Relaxed crystal structures

RbAlSiO4 (Pna21), relaxed in PBE0:
{"group": "Pna2_1", "cell": {"a": 8.819, "b": 9.252, "c": 5.334}, "sites": [["Rb", "4a", 0.0012, 0.1992, 0], ["Al", "4a", 0.1855, 0.5838, 0.0237], ["Si", "4a", 0.1921, 0.4151, 0.5242], ["O", "4a", 0.01, 0.4118, 0.5237], ["O", "4a", 0.2446, 0.9623, 0.7494], ["O", "4a", 0.2452, 0.0308, 0.2304], ["O", "4a", 0.2471, 0.7564, 0.1014]]}

RbBePO4 (Pna21), relaxed in PBE0:
{"group": "Pna2_1", "cell": {"a": 8.647, "b": 8.644, "c": 5.01}, "sites": [["Rb", "4a", -0.0041, 0.2004, 0], ["Be", "4a", 0.1762, 0.5903, 0.0072], ["P", "4a", 0.1844, 0.4162, 0.5086], ["O", "4a", 0.0096, 0.3978, 0.5131], ["O", "4a", 0.2606, 0.9669, 0.7303], ["O", "4a", 0.2632, 0.0383, 0.2134], ["O", "4a", 0.2414, 0.7615, 0.0815]]}

RbLiSO4 (Pna21), relaxed in PBE0:
{"group": "Pna2_1", "cell": {"a": 8.816, "b": 9.161, "c": 5.307}, "sites": [["Rb", "4a", 0.0016, 0.2261, 0], ["Li", "4a", 0.1809, 0.5861, 0.0053], ["S", "4a", 0.2023, 0.4179, 0.5063], ["O", "4a", 0.0361, 0.4082, 0.5029], ["O", "4a", 0.2411, 0.943, 0.7478], ["O", "4a", 0.2496, 0.0403, 0.1693], ["O", "4a", 0.2349, 0.7807, 0.1069]]}

RbLiBeF4 (Pna21), relaxed in PBE0:
{"group": "Pna2_1", "cell": {"a": 8.627, "b": 9.023, "c": 5.25}, "sites": [["Rb", "4a", 0.0019, 0.239, 0], ["Li", "4a", 0.1915, 0.5829, 0.0048], ["Be", "4a", 0.2016, 0.4173, 0.505], ["F", "4a", 0.0222, 0.4159, 0.4976], ["F", "4a", 0.2364, 0.9379, 0.7293], ["F", "4a", 0.2414, 0.0473, 0.1755], ["F", "4a", 0.2433, 0.7685, 0.1211]]}

RbSiF5 (Pna21), relaxed in PBE0:
{"group": "Pna2_1", "cell": {"a": 10.897, "b": 7.64, "c": 5.134}, "sites": [["Rb", "4a", 0.8182, 0.3619, 0.77], ["Si", "4a", 0.0494, 0.1534, 0.2683], ["F", "4a", 1.0056, 0.0234, -0.0322], ["F", "4a", 0.0967, 0.305, 0.0652], ["F", "4a", 0.0864, 0.2648, 0.5287], ["F", "4a", 0.906, 0.2208, 0.2617], ["F", "4a", 0.1789, 0.0428, 0.2533]]}

RbSiF5 (Pna21), relaxed in PBE0:
{"group": "Pna2_1", "cell": {"a": 5.163, "b": 14.027, "c": 5.915}, "sites": [["Rb", "4a", 0.7513, 0.3899, 0.575], ["Si", "4a", 0.2515, 0.3391, 0.0812], ["F", "4a", 0.0092, 0.2489, 0.0031], ["F", "4a", 0.4814, 0.4161, 0.1386], ["F", "4a", 1.0166, 0.4141, 0.1377], ["F", "4a", 0.255, 0.2913, 0.3333], ["F", "4a", 0.2533, 0.3635, 0.8089]]}

RbSiF5 (Pna21), relaxed in r2SCAN:
{"group": "Pna2_1", "cell": {"a": 13.998, "b": 5.938, "c": 5.026}, "sites": [["Rb", "4a", 0.1366, 0.5136, 0.72], ["Si", "4a", 0.0908, 0.0396, 0.2232], ["F", "4a", 0.0137, 0.0257, 0.9199], ["F", "4a", 0.1796, 0.101, 0.0214], ["F", "4a", 0.1563, 0.0528, 0.4928], ["F", "4a", 0.0551, 0.305, 0.24], ["F", "4a", 0.1031, 0.7657, 0.1887]]}

RbSiF5 (Pna21), relaxed in r2SCAN:
{"group": "Pna2_1", "cell": {"a": 5.055, "b": 13.388, "c": 5.913}, "sites": [["Rb", "4a", 0.5076, 0.3866, 0.575], ["Si", "4a", 0.0023, 0.3449, 0.0803], ["F", "4a", 0.7096, 0.2632, 1.0167], ["F", "4a", 0.2691, 0.4117, 0.1251], ["F", "4a", 0.7931, 0.436, 0.1288], ["F", "4a", -0.0149, 0.3019, 0.3406], ["F", "4a", 0.0038, 0.3623, 0.8045]]}

RbSiF5 (Pna21), relaxed in PBE0:
{"group": "Pna2_1", "cell": {"a": 5.085, "b": 13.631, "c": 6.062}, "sites": [["Rb", "4a", 0.503, 0.3881, 0.575], ["Si", "4a", -0.0022, 0.3437, 0.0899], ["F", "4a", 0.7126, 0.2602, 0.0317], ["F", "4a", 0.2562, 0.4128, 0.133], ["F", "4a", 0.7836, 0.4313, 0.1347], ["F", "4a", 0.9835, 0.303, 0.345], ["F", "4a", -0.0021, 0.3595, 0.8207]]}

RbSiF5 (Ima2), relaxed in PBE0:
{"group": "Ima2", "cell": {"a": 5.107, "b": 13.629, "c": 6.032}, "sites": [["Rb", "4b", 0.25, 0.8617, 0.575], ["Si", "4b", 0.25, 0.0939, 0.0876], ["F", "4a", 0, 0, 0.0224], ["F", "8c", 0.4868, 0.172, 0.1361], ["F", "4b", 0.25, 0.05, 0.3412], ["F", "4b", 0.25, 0.1127, 0.8182]]}

RbSiF5 (Pc), relaxed in PBE0:
{"group": "Pc", "cell": {"a": 5.162, "b": 7.642, "c": 10.752, "beta": 90.55}, "sites": [["Rb", "2a", 0, 0.1114, 0], ["Rb", "2a", 0.4961, 0.3613, 0.3596], ["Si", "2a", 0.4933, 0.1189, 0.7249], ["Si", "2a", 0.9915, 0.4204, 0.6296], ["F", "2a", 0.2117, 0.2768, 0.7135], ["F", "2a", 0.2393, 0.4767, 0.0701], ["F", "2a", 0.2784, 0.0371, 0.2455], ["F", "2a", 0.4766, 0.1073, 0.5729], ["F", "2a", 0.4936, 0.1768, 0.8722], ["F", "2a", 0.7122, 0.3026, 0.7052], ["F", "2a", 0.7421, 0.013, 0.2392], ["F", "2a", 0.7751, 0.4538, 0.0613], ["F", "2a", 0.9756, 0.2695, 0.5212], ["F", "2a", 0.9916, 0.463, 0.2585]]}

RbSiF5 (Pnma), relaxed in PBE0:
{"group": "Pbnm", "cell": {"a": 7.822, "b": 7.785, "c": 7.202}, "sites": [["Rb", "4c", 0.9959, 0.0209, 0.25], ["Si", "4b", 0.5, 0, 0], ["F", "4c", 0.5085, -0.0323, 0.25], ["F", "8d", 0.7111, -0.0001, 0.9927], ["F", "8d", 0.501, 0.2104, 0.0279]]}
